Relaxed structures: Pnma NiSi(001) on Pm-3n Nb3Pt(100)

3 cells of NiSi(001) on 2 of Nb3Pt(100), with [100] along [010]; the film is strained by +3.3% and +1.0% in the plane and −3.1% along its normal. The learned potential PET-MAD placed the film on the substrate, for up to three pairs of terminations. DFT then relaxed up to 6 Å on each side of the interface, with the rest of the substrate held and the rest of the film rigid, and the same atoms of each slab alone.

The interface (30 Nb, 30 Ni, 10 Pt and 30 Si atoms), relaxed in r2SCAN+rVV10:
100
Lattice="5.1591 0 0 0 10.3182 0 0 0 38.4" pbc="T T F"
Nb 5.145 2.563 6.811
Nb 5.145 7.723 6.811
Pt 5.155 5.148 7.91
Pt 5.155 10.307 7.91
Nb 2.571 1.307 8.019
Nb 2.576 3.851 8.013
Nb 2.571 6.466 8.019
Nb 2.576 9.01 8.013
Nb 0.001 2.571 9.238
Nb 0.001 7.73 9.238
Pt 2.583 2.578 10.533
Nb 1.292 5.154 10.475
Nb 3.872 5.157 10.48
Pt 2.583 7.737 10.533
Nb 1.292 10.313 10.475
Nb 3.872 10.316 10.48
Nb 0.005 2.58 11.827
Nb 0.005 7.739 11.827
Pt 0 0 13.076
Nb 2.58 1.29 13.076
Nb 2.58 3.869 13.076
Pt 0 5.159 13.076
Nb 2.58 6.449 13.076
Nb 2.58 9.028 13.076
Nb 5.128 2.575 14.408
Nb 5.128 7.742 14.408
Nb 1.351 -0.001 15.569
Nb 1.22 5.157 15.644
Nb 3.78 5.159 15.603
Pt 2.55 2.597 15.686
Pt 2.551 7.719 15.686
Nb 3.929 10.317 15.669
Nb 5.153 2.555 17.017
Nb 5.153 7.761 17.017
Pt 4.92 5.158 17.934
Pt 0.326 10.317 18.019
Nb 2.77 1.296 18.217
Nb 2.769 9.02 18.217
Nb 2.293 3.821 18.433
Nb 2.293 6.494 18.433
Si 4.633 3.399 19.568
Si 4.633 6.916 19.568
Ni 0.822 1.678 20.093
Ni 0.822 8.637 20.093
Si 4.284 10.316 20.066
Ni 0.829 5.157 20.29
Ni 3.359 1.912 20.808
Ni 3.397 5.157 20.782
Ni 3.359 8.403 20.808
Si 1.846 10.316 21.23
Si 1.749 3.439 21.34
Si 1.749 6.876 21.34
Si 5.092 1.736 22.288
Si 5.092 8.578 22.288
Si 5.046 5.157 22.358
Ni 3.48 10.316 22.802
Ni 3.458 3.44 22.876
Ni 3.458 6.874 22.876
Ni 0.889 3.431 23.535
Ni 0.889 6.883 23.535
Ni 0.884 10.316 23.502
Si 2.506 1.705 24.048
Si 2.506 8.609 24.048
Si 2.509 5.157 24.057
Si 4.344 3.438 25.039
Si 4.344 6.877 25.039
Si 4.344 10.316 25.039
Ni 0.807 1.717 25.551
Ni 0.807 5.157 25.551
Ni 0.807 8.596 25.551
Ni 3.387 1.716 26.238
Ni 3.387 5.156 26.238
Ni 3.387 8.595 26.238
Si 1.764 3.437 26.751
Si 1.764 6.876 26.751
Si 1.764 10.316 26.751
Si 5.095 1.719 27.725
Si 5.095 5.159 27.725
Si 5.095 8.598 27.725
Ni 3.48 3.438 28.239
Ni 3.48 6.877 28.239
Ni 3.48 10.317 28.239
Ni 0.872 0 28.929
Ni 0.872 3.439 28.929
Ni 0.872 6.878 28.929
Si 2.455 1.719 29.353
Si 2.455 5.158 29.353
Si 2.455 8.598 29.353
Si 4.319 0.001 30.475
Si 4.319 3.44 30.475
Si 4.319 6.88 30.475
Ni 0.704 1.72 30.859
Ni 0.704 5.16 30.859
Ni 0.704 8.599 30.859
Ni 3.241 1.721 31.505
Ni 3.241 5.16 31.505
Ni 3.241 8.6 31.505
Si 1.783 3.438 31.702
Si 1.783 6.878 31.702
Si 1.783 10.317 31.702

The strained slab of Pnma NiSi(001) alone (30 Ni and 30 Si atoms), relaxed in r2SCAN+rVV10:
60
Lattice="5.1591 0 0 0 10.3182 0 0 0 25.6" pbc="T T F"
Si 4.719 3.434 6.73
Si 4.272 0.057 7.291
Ni 0.714 1.618 7.342
Ni 0.713 5.25 7.341
Si 4.27 6.809 7.286
Ni 0.673 8.59 7.441
Ni 3.365 2.008 7.868
Ni 3.365 4.859 7.868
Ni 3.318 8.592 8.063
Si 1.853 0.02 8.352
Si 1.644 3.434 8.408
Si 1.853 6.845 8.353
Si 5.038 1.757 9.464
Si 5.039 5.109 9.464
Si 5.068 8.592 9.559
Ni 3.495 0.032 9.943
Ni 3.495 6.834 9.944
Ni 3.441 3.433 9.99
Ni 0.912 0.025 10.627
Ni 0.912 6.84 10.627
Ni 0.9 3.433 10.654
Si 2.53 8.592 11.138
Si 2.525 1.716 11.171
Si 2.525 5.149 11.171
Si 4.364 3.432 12.149
Si 4.364 6.872 12.149
Si 4.364 10.311 12.149
Ni 0.827 1.712 12.662
Ni 0.827 5.152 12.662
Ni 0.827 8.591 12.662
Ni 3.407 1.711 13.348
Ni 3.407 5.151 13.348
Ni 3.407 8.59 13.348
Si 1.785 3.432 13.861
Si 1.785 6.871 13.861
Si 1.785 10.311 13.861
Si 5.116 1.714 14.835
Si 5.116 5.154 14.835
Si 5.116 8.593 14.835
Ni 3.501 3.433 15.349
Ni 3.501 6.872 15.349
Ni 3.501 10.312 15.349
Ni 0.893 3.434 16.039
Ni 0.893 6.873 16.039
Ni 0.893 10.313 16.039
Si 2.476 1.713 16.463
Si 2.476 5.153 16.463
Si 2.476 8.592 16.463
Si 4.34 3.435 17.585
Si 4.34 6.875 17.585
Si 4.34 10.314 17.585
Ni 0.725 1.715 17.969
Ni 0.725 5.154 17.969
Ni 0.725 8.594 17.969
Ni 3.262 1.716 18.615
Ni 3.262 5.155 18.615
Ni 3.262 8.594 18.615
Si 1.803 3.433 18.812
Si 1.803 6.872 18.812
Si 1.803 10.312 18.812

The interface (30 Nb, 30 Ni, 10 Pt and 30 Si atoms), relaxed in r2SCAN+rVV10:
100
Lattice="5.1591 0 0 0 10.3182 0 0 0 38.4" pbc="T T F"
Nb 1.264 0.015 6.989
Nb 3.894 0.017 6.99
Pt 2.569 2.593 7.04
Nb 1.264 5.174 6.989
Nb 3.894 5.176 6.99
Pt 2.569 7.752 7.04
Nb 5.152 2.59 7.99
Nb 5.152 7.749 7.99
Pt 5.157 0.004 9.472
Nb 2.575 1.294 9.467
Nb 2.574 3.88 9.467
Pt 5.157 5.163 9.472
Nb 2.575 6.453 9.467
Nb 2.574 9.039 9.467
Nb 5.155 2.582 10.652
Nb 5.155 7.741 10.652
Nb 1.29 0 11.999
Nb 3.869 0 11.999
Pt 2.58 2.58 11.999
Nb 1.29 5.159 11.999
Nb 3.869 5.159 11.999
Pt 2.58 7.739 11.999
Nb 0.004 2.608 13.264
Nb 0.004 7.711 13.263
Pt 5.087 0.002 14.501
Nb 2.582 1.293 14.532
Nb 2.582 9.03 14.531
Nb 2.585 3.879 14.61
Pt 0.027 5.162 14.618
Nb 2.585 6.444 14.608
Nb 0.014 2.54 15.879
Nb 0.012 7.785 15.878
Nb 1.287 0.004 16.917
Pt 2.615 2.541 17.017
Pt 2.614 7.785 17.015
Nb 3.879 5.164 17.137
Nb 1.258 5.164 17.33
Nb 3.882 0.004 17.384
Nb 0.038 2.844 18.51
Nb 0.038 7.488 18.51
Si 2.562 3.438 19.256
Si 2.561 6.899 19.257
Si 1.868 0.01 19.412
Ni 3.951 5.168 19.874
Ni 3.644 1.439 19.981
Ni 3.645 8.898 19.982
Ni 1.296 5.169 20.353
Ni 1.192 1.809 20.691
Ni 1.192 8.529 20.69
Si 4.903 0.01 21.134
Si 4.752 3.421 21.099
Si 4.751 6.917 21.099
Si 2.93 5.169 21.972
Si 2.911 1.729 22.149
Si 2.911 8.609 22.149
Ni 1.309 3.506 22.637
Ni 1.309 6.832 22.637
Ni 1.332 0.01 22.699
Ni 3.913 0.01 23.342
Ni 3.885 3.478 23.283
Ni 3.885 6.861 23.283
Si 0.36 1.76 23.823
Si 0.36 8.579 23.823
Si 0.358 5.169 23.858
Si 2.195 0.01 24.825
Si 2.195 3.45 24.825
Si 2.195 6.889 24.825
Ni 3.817 1.73 25.338
Ni 3.817 5.169 25.338
Ni 3.817 8.608 25.338
Ni 1.238 1.729 26.024
Ni 1.238 5.168 26.024
Ni 1.238 8.607 26.024
Si 4.775 0.01 26.537
Si 4.775 3.449 26.537
Si 4.775 6.889 26.537
Si 2.946 1.732 27.511
Si 2.946 5.171 27.511
Si 2.946 8.61 27.511
Ni 1.331 0.011 28.025
Ni 1.331 3.45 28.025
Ni 1.331 6.89 28.025
Ni 3.883 0.012 28.715
Ni 3.883 3.451 28.715
Ni 3.883 6.891 28.715
Si 0.307 1.731 29.139
Si 0.307 5.17 29.139
Si 0.307 8.61 29.139
Si 2.171 0.013 30.261
Si 2.171 3.453 30.261
Si 2.171 6.892 30.261
Ni 3.715 1.733 30.645
Ni 3.715 5.172 30.645
Ni 3.715 8.611 30.645
Ni 1.093 1.733 31.291
Ni 1.093 5.173 31.291
Ni 1.093 8.612 31.291
Si 4.793 0.011 31.488
Si 4.793 3.45 31.488
Si 4.793 6.89 31.488
